Relaxed crystal structures

Sm2Ta2O7Cl2 (C2/m), relaxed in r2SCAN:
{"group": "C2/m", "cell": {"a": 15.309, "b": 3.902, "c": 6.87, "beta": 113.84}, "sites": [["Sm", "4i", 0.3071, 0, 0.3369], ["Ta", "4i", 0.0348, 0, 0.2994], ["O", "2a", 0, 0, 0], ["O", "4i", 0.0819, 0, 0.6547], ["O", "4i", 0.1761, 0, 0.4333], ["O", "4i", 0.4532, 0, 0.6592], ["Cl", "4i", 0.3211, 0, 0.9342]]}

ThTa2O7 (C2/m), relaxed in r2SCAN:
{"group": "C2/m", "cell": {"a": 15.49, "b": 3.887, "c": 8.354, "beta": 96.01}, "sites": [["Th", "4i", 0.1877, 0, 0.1671], ["Ta", "4i", 0.3918, 0, 0.5198], ["Ta", "4i", 0.4289, 0, 0.1334], ["O", "4i", 0.0855, 0, 0.8891], ["O", "4i", 0.1069, 0, 0.4347], ["O", "4i", 0.3032, 0, 0.6651], ["O", "4i", 0.3051, 0, 0.0027], ["O", "4i", 0.3326, 0, 0.3073], ["O", "4i", 0.4435, 0, 0.8916], ["O", "4i", 0.4875, 0, 0.3587]]}

TaSbO4 (Pnna), relaxed in r2SCAN:
{"group": "Pnna", "cell": {"a": 5.56, "b": 11.887, "c": 4.97}, "sites": [["Ta", "4d", 0.1236, 0.25, 0.25], ["Sb", "4c", 0.25, 0, 0.6958], ["O", "8e", 0.0808, 0.0948, 0.4165], ["O", "8e", 0.1513, 0.6991, 0.5075]]}
